Relaxed structures: I4/mcm Zr2Ni(211) on Pm-3m LiTl(110)

3 cells of Zr2Ni(211) on 8 of LiTl(110), with [01-1] along [1-12]; the film is strained by +2.2% and +0.7% in the plane and −1.9% along its normal. The learned potential PET-MAD placed the film on the substrate, for up to three pairs of terminations. DFT then relaxed up to 6 Å on each side of the interface, with the rest of the substrate held and the rest of the film rigid, and the same atoms of each slab alone.

The interface (40 Li, 30 Ni, 40 Tl and 60 Zr atoms), relaxed in r2SCAN+rVV10:
170
Lattice="6.8595 4.8504 0 -6.8595 14.5512 0 0 0 35.84" pbc="T T F"
Li -0.012 4.851 6.578
Li 3.418 4.851 6.578
Li 6.848 4.851 6.578
Li -3.442 9.702 6.578
Li -0.012 9.702 6.578
Li 3.418 9.702 6.578
Li -3.442 14.552 6.578
Li -0.012 14.552 6.578
Tl 1.703 2.427 6.689
Tl -1.726 7.277 6.689
Tl 1.703 7.277 6.689
Tl 5.133 7.277 6.689
Tl -5.156 12.128 6.689
Tl -1.726 12.128 6.689
Tl 1.703 12.128 6.689
Tl -1.726 16.978 6.689
Tl -1.723 4.855 8.955
Tl 1.706 4.855 8.955
Tl 5.136 4.855 8.955
Tl -1.723 9.705 8.955
Tl 1.707 9.705 8.955
Tl -5.153 14.556 8.955
Tl -1.723 14.556 8.955
Tl 1.706 14.556 8.955
Li -0.007 2.429 9.143
Li 3.423 2.429 9.143
Li -0.007 7.279 9.143
Li 3.423 7.279 9.143
Li -3.436 12.13 9.143
Li -0.007 12.13 9.143
Li 3.423 12.13 9.143
Li -0.007 16.98 9.143
Li 0 0 11.443
Tl 1.715 2.425 11.443
Li 0 4.85 11.443
Li 3.43 4.85 11.443
Tl -1.715 7.276 11.443
Tl 1.715 7.276 11.443
Tl 5.145 7.276 11.443
Li -3.43 9.701 11.443
Li 0 9.701 11.443
Li 3.43 9.701 11.443
Tl -5.145 12.126 11.443
Tl -1.715 12.126 11.443
Tl 1.715 12.126 11.443
Li -3.43 14.551 11.443
Li 0 14.551 11.443
Tl -1.715 16.976 11.443
Tl 5.037 4.678 13.699
Tl 1.807 4.939 13.684
Tl 1.724 9.644 13.689
Li -3.393 12.268 13.705
Tl -1.863 4.877 13.802
Tl -1.664 14.617 13.776
Tl 1.77 14.59 13.834
Li 3.193 2.352 13.911
Li 0.02 7.294 13.921
Li -0.107 2.472 13.956
Li -3.378 7.364 13.983
Tl -1.694 9.807 14.115
Li 0.2 12.165 14.097
Li -0.011 16.957 14.066
Li 3.539 7.25 14.204
Tl -5.31 14.534 14.198
Li 0.064 4.854 15.722
Li 5.931 5.308 16.115
Li 3.144 10.139 16.051
Li 3.163 4.572 16.233
Li 0.438 9.469 16.22
Li -3.855 11.013 16.166
Li -2.903 13.921 16.163
Li 0.018 14.731 16.161
Tl -1.373 7.25 16.411
Tl -2.362 16.696 16.379
Tl 1.357 2.265 16.512
Tl 1.748 6.992 16.493
Tl -1.067 11.859 16.633
Tl 4.948 8.001 16.769
Tl 2.377 12.96 16.753
Tl 0.699 17.657 16.858
Ni 5.104 4.018 18.295
Ni 2.702 8.832 18.282
Ni 0.33 13.604 18.422
Zr -2.062 9.524 18.578
Zr 0.332 4.739 18.684
Zr -4.339 14.489 18.74
Zr -0.342 1.351 18.93
Zr -2.721 6.124 18.86
Zr 3.45 6.152 18.891
Zr 1.03 10.961 18.862
Zr -5 10.902 18.953
Zr -1.174 15.81 18.961
Zr 0.322 7.721 19.245
Zr 2.724 2.896 19.251
Zr -2.003 12.521 19.402
Ni 4.983 8.399 19.477
Ni 2.631 13.162 19.511
Ni 0.412 18.085 19.527
Ni 0.386 3.202 20.728
Ni -1.96 8.001 20.706
Ni -4.233 12.865 20.755
Zr 2.638 8.829 20.939
Zr 4.969 4.011 20.963
Zr 0.341 13.657 21.026
Zr 1.905 5.501 21.334
Zr -0.431 10.281 21.334
Zr -1.189 5.426 21.39
Zr -3.483 10.231 21.409
Zr -5.752 15.144 21.446
Zr -2.699 15.213 21.388
Zr 4.925 6.925 21.775
Zr 2.625 11.729 21.771
Zr 0.346 16.594 21.785
Ni 2.651 2.877 21.98
Ni 0.342 7.696 21.968
Ni -1.95 12.536 22.021
Ni 2.626 7.313 23.238
Ni 0.337 12.136 23.253
Ni -1.938 17.024 23.254
Zr 0.353 3.244 23.445
Zr -1.933 8.095 23.445
Zr -4.22 12.945 23.445
Zr 6.446 4.709 23.84
Zr 4.159 9.559 23.84
Zr 1.873 14.41 23.84
Zr 3.392 4.696 23.865
Zr 1.106 9.547 23.865
Zr -1.181 14.397 23.865
Zr 0.335 6.162 24.262
Zr -1.951 11.012 24.262
Zr -4.238 15.863 24.262
Ni 4.921 6.943 24.473
Ni 2.634 11.793 24.473
Ni 0.348 16.644 24.473
Ni 0.328 1.711 25.713
Ni -1.958 6.562 25.713
Ni -4.245 11.412 25.713
Zr 2.624 7.354 25.949
Zr 0.337 12.205 25.949
Zr -1.949 17.055 25.949
Zr 1.832 3.987 26.324
Zr -0.454 8.838 26.324
Zr -2.741 13.688 26.324
Zr -1.222 3.928 26.398
Zr -3.509 8.779 26.398
Zr -5.795 13.629 26.398
Zr 4.88 5.418 26.788
Zr 2.593 10.268 26.788
Zr 0.307 15.119 26.788
Ni 0.304 6.229 27.008
Ni -1.982 11.079 27.008
Ni -4.269 15.93 27.008
Ni 2.512 5.916 28.307
Ni 0.226 10.766 28.307
Ni -2.061 15.617 28.307
Zr 0.294 1.795 28.351
Zr -1.993 6.646 28.351
Zr -4.28 11.496 28.351
Zr 3.316 3.261 28.766
Zr 1.029 8.111 28.766
Zr 4.128 8.076 28.789
Zr 1.841 12.927 28.789
Zr -1.257 12.962 28.766
Zr -0.445 17.777 28.789
Zr 0.385 4.714 29.075
Zr -1.901 9.564 29.075
Zr -4.188 14.415 29.075
Ni 4.818 5.437 29.303
Ni 2.532 10.287 29.303
Ni 0.245 15.138 29.303

The strained slab of I4/mcm Zr2Ni(211) alone (30 Ni and 60 Zr atoms), relaxed in r2SCAN+rVV10:
90
Lattice="6.8595 4.8504 0 -6.8595 14.5512 0 0 0 24" pbc="T T F"
Ni 4.979 4.007 6.601
Ni 2.682 8.857 6.602
Ni 0.399 13.711 6.6
Zr 0.207 4.774 6.858
Zr -2.081 9.631 6.857
Zr -4.347 14.48 6.852
Zr -0.427 1.363 7.113
Zr -2.72 6.216 7.112
Zr 3.346 6.225 7.114
Zr -5.006 11.075 7.113
Zr 1.056 11.079 7.11
Zr -1.232 15.921 7.108
Zr 2.575 2.809 7.582
Zr 0.285 7.665 7.588
Ni 4.972 8.381 7.565
Zr -2.003 12.521 7.582
Ni 2.684 13.236 7.566
Ni 0.401 18.087 7.572
Ni 0.309 3.198 8.87
Ni -1.979 8.053 8.87
Ni -4.264 12.902 8.877
Zr 4.907 4.005 9.082
Zr 2.623 8.855 9.084
Zr 0.335 13.704 9.084
Zr 1.836 5.509 9.485
Zr -0.45 10.365 9.485
Zr -2.734 15.213 9.487
Zr -1.236 5.43 9.564
Zr -3.524 10.281 9.566
Zr -5.805 15.128 9.565
Zr 4.872 6.914 9.913
Zr 2.584 11.765 9.913
Zr 0.298 16.613 9.914
Ni 2.583 2.887 10.174
Ni 0.296 7.738 10.175
Ni -1.991 12.587 10.177
Ni 2.596 7.343 11.402
Ni 0.309 12.192 11.403
Ni -1.977 17.045 11.403
Zr 0.309 3.277 11.589
Zr -1.977 8.128 11.589
Zr -4.264 12.978 11.589
Zr 3.348 4.729 12.009
Zr 6.402 4.742 11.985
Zr 1.061 9.579 12.009
Zr 4.115 9.592 11.985
Zr -1.225 14.43 12.009
Zr 1.829 14.442 11.985
Zr 0.291 6.195 12.406
Zr -1.995 11.045 12.406
Zr -4.282 15.896 12.406
Ni 4.877 6.976 12.617
Ni 2.59 11.826 12.617
Ni 0.304 16.677 12.617
Ni 0.284 1.744 13.857
Ni -2.003 6.594 13.857
Ni -4.289 11.445 13.857
Zr 2.579 7.387 14.093
Zr 0.293 12.237 14.093
Zr -1.994 17.088 14.093
Zr -1.266 3.961 14.542
Zr 1.788 4.02 14.468
Zr -3.553 8.812 14.542
Zr -0.498 8.87 14.468
Zr -5.84 13.662 14.542
Zr -2.785 13.721 14.468
Zr 4.835 5.451 14.932
Zr 2.549 10.301 14.932
Zr 0.262 15.152 14.932
Ni 0.26 6.261 15.152
Ni -2.026 11.112 15.152
Ni -4.313 15.962 15.152
Zr 0.249 1.828 16.495
Ni 2.468 5.949 16.451
Zr -2.037 6.678 16.495
Ni 0.182 10.799 16.451
Zr -4.324 11.529 16.495
Ni -2.105 15.649 16.451
Zr 3.272 3.294 16.91
Zr 0.985 8.144 16.91
Zr 4.084 8.109 16.933
Zr -1.301 12.994 16.91
Zr 1.797 12.959 16.933
Zr -0.489 17.81 16.933
Zr 0.341 4.747 17.219
Zr -1.946 9.597 17.219
Zr -4.232 14.447 17.219
Ni 4.774 5.47 17.447
Ni 2.488 10.32 17.447
Ni 0.201 15.171 17.447

The interface (40 Li, 30 Ni, 40 Tl and 60 Zr atoms), relaxed in r2SCAN+rVV10:
170
Lattice="6.8595 4.8504 0 -6.8595 14.5512 0 0 0 35.84" pbc="T T F"
Li -0.012 4.851 6.599
Li 3.418 4.851 6.599
Li 6.848 4.851 6.599
Li -3.442 9.702 6.599
Li -0.012 9.702 6.599
Li 3.418 9.702 6.599
Li -3.442 14.552 6.599
Li -0.012 14.552 6.599
Tl 1.703 2.427 6.71
Tl -1.726 7.277 6.71
Tl 1.703 7.277 6.71
Tl 5.133 7.277 6.71
Tl -5.156 12.128 6.71
Tl -1.726 12.128 6.71
Tl 1.703 12.128 6.71
Tl -1.726 16.978 6.71
Tl -1.723 4.855 8.976
Tl 1.706 4.855 8.976
Tl 5.136 4.855 8.976
Tl -1.723 9.705 8.976
Tl 1.707 9.705 8.976
Tl -5.153 14.556 8.976
Tl -1.723 14.556 8.976
Tl 1.706 14.556 8.976
Li -0.007 2.429 9.164
Li 3.423 2.429 9.164
Li -0.007 7.279 9.164
Li 3.423 7.279 9.164
Li -3.436 12.13 9.164
Li -0.007 12.13 9.164
Li 3.423 12.13 9.164
Li -0.007 16.98 9.164
Li 0 0 11.464
Tl 1.715 2.425 11.464
Li 0 4.85 11.464
Li 3.43 4.85 11.464
Tl -1.715 7.276 11.464
Tl 1.715 7.276 11.464
Tl 5.145 7.276 11.464
Li -3.43 9.701 11.464
Li 0 9.701 11.464
Li 3.43 9.701 11.464
Tl -5.145 12.126 11.464
Tl -1.715 12.126 11.464
Tl 1.715 12.126 11.464
Li -3.43 14.551 11.464
Li 0 14.551 11.464
Tl -1.715 16.976 11.464
Tl -1.676 14.54 13.646
Tl 5.212 4.884 13.747
Tl 1.696 14.587 13.692
Tl -1.73 4.738 13.773
Tl 1.937 9.749 13.861
Tl -5.176 14.651 13.915
Li -3.313 17.022 13.918
Li -0.092 2.407 14.022
Tl 1.496 4.83 13.98
Li 3.26 7.163 13.96
Tl -1.884 9.871 13.977
Li -0.177 7.305 14.059
Li -3.37 7.409 14.088
Li 0.092 12.153 14.08
Li 0.05 17.085 14.12
Li -3.552 12.253 14.188
Li 3.537 4.732 15.891
Li 0.162 9.505 15.866
Li -3.146 14.815 15.937
Li -0.164 14.904 15.874
Tl 1.912 2.402 16.323
Li 6.668 5.115 16.32
Li -2.458 5.527 16.287
Li -4.218 9.975 16.275
Tl 4.395 7.262 16.525
Tl 1.845 11.67 16.498
Tl -1.553 12 16.491
Li -0.138 4.153 16.671
Tl 1.19 6.81 16.655
Tl -1.588 17.025 16.756
Tl -2.038 8.242 17.006
Tl -4.74 12.811 16.975
Ni 2.453 9.115 17.354
Ni 0.351 13.482 17.608
Ni 4.663 4.689 18.116
Ni 4.833 8.994 18.508
Ni 2.564 13.592 18.563
Zr 2.278 4.541 18.729
Ni 0.126 18.505 18.663
Zr 0.239 9.541 18.826
Zr -2.103 14.235 18.792
Zr -5.004 15.688 19.024
Zr 0.799 15.716 18.987
Zr -0.543 6.23 19.1
Zr -2.897 10.916 19.064
Zr 3.21 10.992 19.149
Zr 5.759 6.58 19.151
Zr 2.597 7.59 19.472
Ni 0.253 3.672 19.731
Ni -2.042 8.37 19.723
Ni -4.394 13.1 19.708
Zr -2.116 17.207 19.715
Zr 0.218 12.418 19.774
Ni 2.468 3.134 20.935
Ni 0.256 7.997 20.908
Ni -2.123 12.79 20.944
Zr 4.788 8.859 21.223
Zr 2.51 13.69 21.213
Zr 0.229 18.554 21.207
Zr 4.055 5.467 21.493
Zr 0.99 5.43 21.639
Zr -1.343 10.193 21.623
Zr 1.744 10.242 21.614
Zr -3.63 15.041 21.622
Zr -0.562 15.107 21.615
Zr 0.22 2.057 22.024
Zr -2.083 6.894 22.014
Zr -4.396 11.711 21.991
Ni 2.506 7.64 22.219
Ni 0.178 12.492 22.315
Ni -2.101 17.372 22.255
Ni 4.763 7.28 23.461
Ni 2.477 12.131 23.461
Ni 0.191 16.981 23.461
Zr 2.481 3.211 23.671
Zr 0.194 8.061 23.671
Zr -2.092 12.911 23.671
Zr -0.573 4.675 24.067
Zr 5.519 4.662 24.091
Zr -2.86 9.525 24.067
Zr 3.233 9.513 24.091
Zr -5.146 14.376 24.067
Zr 0.946 14.363 24.091
Zr 2.465 6.127 24.521
Zr 0.179 10.978 24.521
Zr -2.108 15.828 24.521
Ni 0.179 2.05 24.697
Ni -2.107 6.901 24.697
Ni -4.394 11.751 24.697
Ni 0.147 6.526 25.928
Ni -2.139 11.376 25.928
Ni -4.426 16.227 25.928
Zr 4.748 7.345 26.167
Zr 2.461 12.195 26.167
Zr 0.175 17.046 26.167
Zr 3.939 3.949 26.533
Zr 1.653 8.799 26.533
Zr -0.634 13.65 26.533
Zr 0.855 3.866 26.652
Zr -1.431 8.717 26.652
Zr -3.718 13.567 26.652
Zr 0.159 0.518 27.018
Zr -2.128 5.368 27.018
Zr -4.414 10.219 27.018
Ni 2.365 6.211 27.225
Ni 0.079 11.061 27.225
Ni -2.208 15.912 27.225
Zr 2.445 1.8 28.516
Ni 4.532 5.873 28.45
Zr 0.158 6.651 28.516
Ni 2.245 10.723 28.45
Zr -2.128 11.501 28.516
Ni -0.041 15.574 28.45
Zr -0.686 2.926 28.942
Zr -2.972 7.777 28.942
Zr -5.259 12.627 28.942
Zr 3.13 8.211 28.978
Zr 0.844 13.061 28.978
Zr -1.443 17.912 28.978
Zr 2.465 4.669 29.285
Zr 0.179 9.52 29.285
Zr -2.107 14.37 29.285

The strained slab of I4/mcm Zr2Ni(211) alone (30 Ni and 60 Zr atoms), relaxed in r2SCAN+rVV10:
90
Lattice="6.8595 4.8504 0 -6.8595 14.5512 0 0 0 25.6" pbc="T T F"
Ni 4.911 4.163 7.016
Ni 2.625 9.014 7.016
Ni 0.339 13.865 7.016
Ni 4.825 8.832 7.994
Ni 2.539 13.683 7.994
Ni 0.252 18.534 7.994
Zr 2.518 4.696 8.222
Zr 0.232 9.546 8.222
Zr -2.054 14.397 8.221
Zr 1.725 1.351 8.525
Zr -0.562 6.201 8.525
Zr 5.436 6.172 8.519
Zr 3.149 11.023 8.519
Zr -2.848 11.052 8.525
Zr 0.863 15.874 8.519
Ni 0.242 3.542 8.974
Zr 2.49 7.619 9.045
Ni -2.045 8.392 8.975
Zr 0.204 12.47 9.045
Ni -4.331 13.243 8.974
Zr -2.082 17.321 9.045
Ni 2.474 3.17 10.278
Ni 0.187 8.021 10.279
Ni -2.099 12.871 10.278
Zr 4.802 8.873 10.55
Zr 2.515 13.724 10.55
Zr 0.229 18.574 10.55
Zr 0.926 5.386 10.983
Zr 4.009 5.463 11.002
Zr -1.361 10.237 10.983
Zr 1.723 10.314 11.002
Zr -3.647 15.088 10.983
Zr -0.564 15.164 11.002
Zr 0.176 2.062 11.351
Zr -2.111 6.912 11.351
Zr -4.397 11.763 11.351
Ni 2.455 7.676 11.659
Ni 0.168 12.527 11.658
Ni -2.118 17.377 11.659
Ni 4.741 7.29 12.83
Ni 2.454 12.14 12.83
Ni 0.168 16.99 12.83
Zr 2.458 3.22 13.04
Zr 0.171 8.07 13.04
Zr -2.115 12.92 13.04
Zr -0.596 4.684 13.435
Zr -2.882 9.534 13.435
Zr -5.169 14.385 13.435
Zr 5.497 4.671 13.46
Zr 3.21 9.522 13.46
Zr 0.924 14.372 13.46
Zr 2.443 6.136 13.889
Zr 0.156 10.987 13.889
Zr -2.13 15.837 13.889
Ni 0.157 2.059 14.065
Ni -2.13 6.91 14.065
Ni -4.417 11.76 14.065
Ni 0.125 6.535 15.296
Ni -2.162 11.385 15.296
Ni -4.448 16.236 15.296
Zr 4.725 7.354 15.536
Zr 2.439 12.204 15.536
Zr 0.152 17.055 15.536
Zr 3.917 3.958 15.901
Zr 1.63 8.808 15.901
Zr -0.656 13.659 15.901
Zr 0.833 3.875 16.021
Zr -1.454 8.726 16.021
Zr -3.74 13.576 16.021
Zr 0.136 0.527 16.387
Zr -2.15 5.377 16.387
Zr -4.437 10.228 16.387
Ni 2.343 6.22 16.594
Ni 0.056 11.07 16.594
Ni -2.23 15.921 16.594
Ni 4.51 5.882 17.819
Ni 2.223 10.732 17.819
Ni -0.064 15.583 17.819
Zr 2.422 1.809 17.885
Zr 0.136 6.66 17.885
Zr -2.151 11.51 17.885
Zr -0.708 2.935 18.31
Zr -2.995 7.786 18.31
Zr 3.107 8.22 18.346
Zr -5.281 12.636 18.31
Zr 0.821 13.07 18.346
Zr -1.466 17.921 18.346
Zr 2.443 4.678 18.653
Zr 0.157 9.529 18.653
Zr -2.13 14.379 18.653

The interface (40 Li, 30 Ni, 40 Tl and 60 Zr atoms), relaxed in r2SCAN+rVV10:
170
Lattice="6.8595 4.8504 0 -6.8595 14.5512 0 0 0 38.4" pbc="T T F"
Li -0.012 4.851 7.415
Li 3.418 4.851 7.415
Li 6.848 4.851 7.415
Li -3.442 9.702 7.415
Li -0.012 9.702 7.415
Li 3.418 9.702 7.415
Li -3.442 14.552 7.415
Li -0.012 14.552 7.415
Tl 1.703 2.427 7.525
Tl -1.726 7.277 7.525
Tl 1.703 7.277 7.525
Tl 5.133 7.277 7.525
Tl -5.156 12.128 7.525
Tl -1.726 12.128 7.525
Tl 1.703 12.128 7.525
Tl -1.726 16.978 7.525
Tl -1.723 4.855 9.792
Tl 1.706 4.855 9.792
Tl 5.136 4.855 9.792
Tl -1.723 9.705 9.792
Tl 1.707 9.705 9.792
Tl -5.153 14.556 9.792
Tl -1.723 14.556 9.792
Tl 1.706 14.556 9.792
Li -0.007 2.429 9.979
Li 3.423 2.429 9.979
Li -0.007 7.279 9.979
Li 3.423 7.279 9.979
Li -3.436 12.13 9.979
Li -0.007 12.13 9.979
Li 3.423 12.13 9.979
Li -0.007 16.98 9.979
Li 0 0 12.28
Tl 1.715 2.425 12.28
Li 0 4.85 12.28
Li 3.43 4.85 12.28
Tl -1.715 7.276 12.28
Tl 1.715 7.276 12.28
Tl 5.145 7.276 12.28
Li -3.43 9.701 12.28
Li 0 9.701 12.28
Li 3.43 9.701 12.28
Tl -5.145 12.126 12.28
Tl -1.715 12.126 12.28
Tl 1.715 12.126 12.28
Li -3.43 14.551 12.28
Li 0 14.551 12.28
Tl -1.715 16.976 12.28
Tl 1.758 4.75 14.528
Li -3.382 7.354 14.516
Tl -1.786 14.431 14.511
Li -0.088 2.56 14.582
Tl 1.754 9.722 14.608
Li -3.638 12.173 14.595
Li 3.514 7.351 14.655
Li -0.021 12.075 14.721
Li -3.308 16.939 14.738
Li -0.059 16.951 14.739
Tl 5.197 4.883 14.808
Tl -1.681 9.608 14.778
Tl -5.317 14.64 14.771
Tl -1.775 4.991 14.95
Li 0.329 7.25 15.048
Tl 1.809 14.469 15.024
Li 3.215 5.589 16.684
Li -0.41 14.869 16.733
Li -3.53 14.416 16.827
Li 1.645 2.209 16.881
Li 0.281 4.808 16.9
Li 2.928 11.05 16.891
Li -2.45 11.346 16.963
Li 0.195 9.567 17.053
Tl 5.723 7.126 17.177
Tl -5.27 12.042 17.21
Tl -1.506 7.43 17.297
Tl -1.936 17.39 17.269
Tl 0.549 12.325 17.424
Tl 2.651 8.282 17.471
Tl 2.358 4.139 18.698
Tl -1.85 13.566 18.689
Zr -6.614 14.373 19.076
Zr -2.005 4.784 19.206
Zr -4.413 9.398 19.15
Zr 0.877 6.708 19.411
Zr 4.153 6.283 19.609
Zr -3.557 15.949 19.621
Zr -0.338 15.991 19.604
Zr -1.215 10.745 19.661
Zr 1.802 10.77 19.668
Zr 0.184 2.682 20.018
Zr -4.26 12.4 20.024
Ni 4.945 3.552 20.067
Zr -2.063 7.629 20.17
Ni 0.409 13.12 20.157
Ni 2.736 8.377 20.272
Ni 4.925 8.033 21.436
Ni 2.562 12.805 21.405
Ni 0.321 17.729 21.357
Zr 2.592 3.928 21.707
Zr 0.28 8.788 21.739
Zr -1.954 13.668 21.702
Zr -0.397 5.473 21.939
Zr 5.608 5.324 22.03
Zr -2.77 10.276 22.019
Zr 1.048 15.037 22.041
Zr -5.025 15.133 21.986
Zr 3.361 10.222 22.109
Zr 2.573 6.862 22.44
Zr 0.27 11.684 22.433
Zr -2.009 16.567 22.425
Ni -4.282 12.511 22.648
Ni 0.298 2.811 22.662
Ni -2.018 7.648 22.752
Ni 2.571 2.421 23.934
Ni 0.28 7.255 23.947
Ni -2.006 12.125 23.919
Zr 4.889 8.042 24.108
Zr 2.571 12.915 24.117
Zr 0.313 17.757 24.092
Zr 1.044 4.66 24.533
Zr 4.098 4.672 24.508
Zr -1.242 9.51 24.533
Zr 1.812 9.523 24.508
Zr -3.529 14.361 24.533
Zr -0.475 14.373 24.508
Zr 0.274 1.275 24.929
Zr -2.012 6.126 24.929
Zr -4.299 10.976 24.929
Ni 2.573 6.906 25.141
Ni 0.287 11.757 25.141
Ni -2 16.607 25.141
Ni 4.845 6.537 26.353
Ni 2.558 11.388 26.353
Ni 0.272 16.238 26.353
Zr 2.547 2.459 26.636
Zr 0.261 7.309 26.636
Zr -2.026 12.159 26.636
Zr -0.506 3.966 27.018
Zr -2.793 8.816 27.018
Zr 3.293 8.751 27.021
Zr 1.007 13.601 27.021
Zr -5.079 13.666 27.018
Zr -1.279 18.452 27.021
Zr 2.503 5.352 27.427
Zr 0.216 10.203 27.427
Zr -2.07 15.053 27.427
Ni 0.251 1.35 27.71
Ni -2.035 6.2 27.71
Ni -4.322 11.05 27.71
Ni 0.208 5.842 29.008
Zr 4.793 6.571 28.985
Ni -2.079 10.693 29.008
Zr 2.506 11.421 28.985
Ni -4.365 15.543 29.008
Zr 0.22 16.272 28.985
Zr 1.01 3.204 29.456
Zr 4.15 3.233 29.502
Zr -1.277 8.054 29.456
Zr 1.863 8.083 29.502
Zr -3.563 12.904 29.456
Zr -0.423 12.934 29.502
Zr -2.076 4.695 29.799
Zr -4.362 9.546 29.799
Zr -6.649 14.396 29.799
Ni 2.469 5.403 30.012
Ni 0.182 10.254 30.012
Ni -2.104 15.104 30.012
Ni 4.685 5.194 31.032
Ni 2.399 10.044 31.032
Ni 0.112 14.895 31.032

The strained slab of I4/mcm Zr2Ni(211) alone (30 Ni and 60 Zr atoms), relaxed in r2SCAN+rVV10:
90
Lattice="6.8595 4.8504 0 -6.8595 14.5512 0 0 0 25.6" pbc="T T F"
Zr -2.119 4.684 6.984
Zr -4.405 9.532 6.984
Zr -6.693 14.382 6.984
Zr 4.119 6.08 7.307
Zr 1.046 6.388 7.338
Zr 1.833 10.931 7.305
Zr -1.24 11.231 7.339
Zr -0.457 15.781 7.305
Zr -3.525 16.081 7.34
Zr 0.222 2.695 7.761
Zr -2.064 7.548 7.761
Ni 2.711 8.324 7.765
Zr -4.352 12.396 7.759
Ni 0.423 13.173 7.762
Ni -1.864 18.026 7.768
Ni 4.878 7.952 9.018
Ni 2.59 12.803 9.019
Ni 0.304 17.652 9.019
Zr 2.557 3.97 9.249
Zr 0.27 8.821 9.249
Zr -2.018 13.669 9.248
Zr -0.471 5.465 9.612
Zr -2.758 10.315 9.612
Zr -5.043 15.164 9.612
Zr 5.619 5.332 9.726
Zr 3.33 10.183 9.725
Zr 1.043 15.031 9.724
Zr 2.542 6.854 10.072
Zr 0.258 11.705 10.072
Zr -2.03 16.553 10.073
Ni 0.255 2.825 10.327
Ni -2.033 7.676 10.328
Ni -4.319 12.525 10.327
Ni 2.542 2.442 11.569
Ni 0.256 7.292 11.569
Ni -2.031 12.142 11.569
Zr 4.849 8.076 11.738
Zr 2.564 12.928 11.74
Zr 0.278 17.775 11.739
Zr 4.064 4.682 12.133
Zr 1.778 9.533 12.133
Zr -0.509 14.383 12.133
Zr 1.01 4.67 12.158
Zr -1.276 9.52 12.158
Zr -3.563 14.37 12.158
Zr 0.24 1.285 12.555
Zr -2.046 6.135 12.555
Zr -4.333 10.986 12.555
Ni 2.539 6.916 12.766
Ni 0.253 11.767 12.766
Ni -2.034 16.617 12.766
Ni 4.811 6.547 13.979
Ni 2.524 11.398 13.979
Ni 0.238 16.248 13.979
Zr 2.514 2.468 14.261
Zr 0.227 7.319 14.261
Zr -2.059 12.169 14.261
Zr -0.54 3.975 14.643
Zr -2.826 8.826 14.643
Zr 3.26 8.761 14.647
Zr 0.973 13.611 14.647
Zr -5.113 13.676 14.643
Zr -1.313 18.461 14.647
Zr 2.469 5.362 15.053
Zr 0.183 10.212 15.053
Zr -2.104 15.063 15.053
Ni 0.217 1.359 15.336
Ni -2.069 6.21 15.336
Ni -4.356 11.06 15.336
Ni 0.174 5.852 16.633
Zr 4.759 6.581 16.61
Ni -2.112 10.703 16.633
Zr 2.473 11.431 16.61
Ni -4.399 15.553 16.633
Zr 0.186 16.282 16.61
Zr 0.976 3.213 17.082
Zr 4.116 3.243 17.127
Zr -1.31 8.064 17.082
Zr 1.83 8.093 17.127
Zr -3.597 12.914 17.082
Zr -0.457 12.944 17.127
Zr -2.11 4.705 17.424
Zr -4.396 9.555 17.424
Zr -6.683 14.406 17.424
Ni 2.435 5.413 17.637
Ni 0.148 10.263 17.637
Ni -2.138 15.114 17.637
Ni 4.652 5.204 18.658
Ni 2.365 10.054 18.658
Ni 0.078 14.904 18.658
